Relaxed structures from a DFT study of gaseous HfCp(OMe); name: (cyclopentadienyl)(methoxo)hafnium

They can include metastable forms and fragments. An ion may have rearranged or come apart. Learned potentials proposed many of the starting structures.

The neutral form of HfCp(OMe) (6 C, 8 H, 1 Hf and 1 O atoms, singlet), relaxed in ωB97X-D3(BJ):
16
pbc="F F F"
Hf -0.012 -0.386 0.011
C -0.886 1.884 0.781
C -1.081 1.846 -0.62
C 0.193 1.816 -1.24
C 1.177 1.837 -0.219
C 0.508 1.879 1.031
H -1.672 1.915 1.536
H -2.043 1.842 -1.133
H 0.382 1.794 -2.313
H 2.256 1.841 -0.369
H 0.984 1.915 2.012
C 0.04 -3.684 0.106
O 0.012 -2.288 0.065
H -0.714 -4.107 -0.58
H -0.176 -4.046 1.126
H 1.033 -4.06 -0.194

The cation of HfCp(OMe) (6 C, 8 H, 1 Hf and 1 O atoms, charge +1, doublet), relaxed in ωB97X-D3(BJ):
16
pbc="F F F"
Hf 0.235 -0.251 1.139
C -0.747 2.038 1.01
C -1.308 1.219 -0.009
C -0.261 0.871 -0.91
C 0.947 1.449 -0.429
C 0.637 2.18 0.753
H -1.296 2.479 1.845
H -2.359 0.944 -0.107
H -0.367 0.263 -1.81
H 1.927 1.381 -0.904
H 1.35 2.751 1.352
C 0.247 -3.119 -0.425
O 0.275 -1.956 0.392
H -0.006 -2.836 -1.457
H -0.511 -3.814 -0.037
H 1.235 -3.599 -0.405

The anion of HfCp(OMe) (6 C, 8 H, 1 Hf and 1 O atoms, charge -1, doublet), relaxed in ωB97X-D3(BJ):
16
pbc="F F F"
Hf -0.068 -0.378 -0.027
C -0.904 1.917 0.767
C -1.082 1.962 -0.634
C 0.185 1.871 -1.251
C 1.172 1.771 -0.228
C 0.492 1.8 1.033
H -1.7 1.953 1.511
H -2.041 1.998 -1.153
H 0.37 1.862 -2.325
H 2.25 1.744 -0.378
H 0.959 1.802 2.018
C 0.076 -3.691 0.135
O -0.008 -2.319 0.053
H -0.676 -4.184 -0.515
H -0.098 -4.049 1.172
H 1.075 -4.058 -0.178
